Relaxed structures: P63/mmc Re(0001) on R-3m Bi2Te3(0001)

7 cells of Re(0001) on 3 of Bi2Te3(0001), with [1-540] along [10-10]; the film is strained by +4.5% and +4.5% in the plane and −2.9% along its normal. The learned potential PET-MAD placed the film on the substrate, for up to three pairs of terminations. DFT then relaxed up to 6 Å on each side of the interface, with the rest of the substrate held and the rest of the film rigid, and the same atoms of each slab alone.

The interface (Bi18Re42Te27), relaxed in r2SCAN+rVV10:
87
Lattice="0 7.6092 0 -6.5898 -3.8046 0 0 0 56" pbc="T T F"
Te -6.583 -3.8 7.2
Te -4.386 0.005 7.2
Te -2.189 3.81 7.2
Bi -4.386 -2.531 8.907
Bi -6.583 1.273 8.907
Bi -2.19 1.273 8.907
Te -6.586 -1.264 10.971
Te -2.193 -1.264 10.971
Te -4.39 2.54 10.971
Bi -4.393 0 13.008
Bi 0 0 13.008
Bi -2.197 3.805 13.008
Te -4.393 -2.536 14.727
Te -2.197 1.268 14.727
Te 0 5.073 14.727
Te -2.197 -1.268 17.739
Te -4.393 2.536 17.739
Te 0 2.536 17.739
Bi -4.393 0 19.458
Bi 0 0 19.458
Bi -2.197 3.805 19.458
Te -4.393 -2.536 21.497
Te -2.197 1.268 21.497
Te 0 5.073 21.497
Bi -2.197 -1.268 23.535
Bi -4.393 2.536 23.535
Bi 0 2.536 23.535
Te -4.393 0 25.254
Te 0 0 25.254
Te -2.197 3.805 25.254
Te -4.393 -2.536 28.267
Te -2.197 1.268 28.267
Te 0 5.073 28.267
Bi -2.197 -1.268 29.985
Bi -4.393 2.536 29.985
Bi 0 2.536 29.985
Te -0.067 0.044 32.011
Te -2.152 3.708 32.02
Te -4.335 0.031 32.083
Bi -0.05 5.036 33.709
Bi -4.442 -2.553 33.822
Bi -2.07 0.986 35.824
Te -5.996 -0.967 35.859
Te -4.854 2.858 35.979
Te -2.303 5.386 36.013
Re -4.237 4.776 38.084
Re -2.352 -0.611 38.2
Re -0.47 1.545 38.152
Re -3.289 2.039 38.151
Re -1.359 4.234 38.241
Re -5.18 -0.11 38.261
Re -6.144 2.6 38.285
Re -5.465 -1.751 40.221
Re -1.706 2.58 40.234
Re -4.54 3.168 40.22
Re -2.673 5.305 40.218
Re -0.802 -0.094 40.262
Re -3.595 0.469 40.26
Re -6.421 0.965 40.3
Re -2.335 -0.674 42.512
Re -5.16 -0.116 42.522
Re -0.465 1.536 42.515
Re -3.302 2.058 42.514
Re -6.11 2.617 42.512
Re -1.413 4.228 42.513
Re -4.234 4.782 42.514
Re -5.479 -1.741 44.596
Re -0.773 -0.111 44.596
Re -3.597 0.433 44.596
Re -6.421 0.976 44.596
Re -1.714 2.607 44.596
Re -4.538 3.15 44.596
Re -2.655 5.324 44.596
Re -2.34 -0.653 46.81
Re -5.164 -0.11 46.81
Re -0.457 1.521 46.81
Re -3.281 2.064 46.81
Re -6.105 2.608 46.81
Re -1.398 4.238 46.81
Re -4.223 4.782 46.81
Re -5.478 -1.739 48.819
Re -0.771 -0.108 48.819
Re -3.595 0.435 48.819
Re -6.419 0.979 48.819
Re -1.712 2.609 48.819
Re -4.536 3.153 48.819
Re -2.653 5.327 48.819

The strained slab of P63/mmc Re(0001) alone (Re42), relaxed in r2SCAN+rVV10:
42
Lattice="0 7.6092 0 -6.5898 -3.8046 0 0 0 24" pbc="T T F"
Re -2.331 -0.659 6.702
Re -5.155 -0.115 6.702
Re -0.448 1.515 6.702
Re -3.272 2.059 6.702
Re -6.097 2.602 6.702
Re -1.39 4.233 6.702
Re -4.214 4.776 6.702
Re -5.464 -1.748 8.714
Re -0.757 -0.118 8.714
Re -3.582 0.426 8.714
Re -6.406 0.969 8.714
Re -1.699 2.6 8.714
Re -4.523 3.143 8.714
Re -2.64 5.317 8.714
Re -2.344 -0.66 10.976
Re -5.168 -0.116 10.976
Re -0.461 1.514 10.976
Re -3.285 2.058 10.976
Re -6.11 2.601 10.976
Re -1.403 4.232 10.976
Re -4.227 4.775 10.976
Re -5.472 -1.746 13.056
Re -0.765 -0.116 13.056
Re -3.589 0.428 13.056
Re -6.414 0.971 13.056
Re -1.707 2.602 13.056
Re -4.531 3.145 13.056
Re -2.648 5.319 13.056
Re -2.333 -0.658 15.271
Re -5.157 -0.115 15.271
Re -0.45 1.516 15.271
Re -3.274 2.059 15.271
Re -6.098 2.603 15.271
Re -1.391 4.234 15.271
Re -4.215 4.777 15.271
Re -5.47 -1.744 17.279
Re -0.763 -0.113 17.279
Re -3.587 0.431 17.279
Re -6.412 0.974 17.279
Re -1.705 2.605 17.279
Re -4.529 3.148 17.279
Re -2.646 5.322 17.279
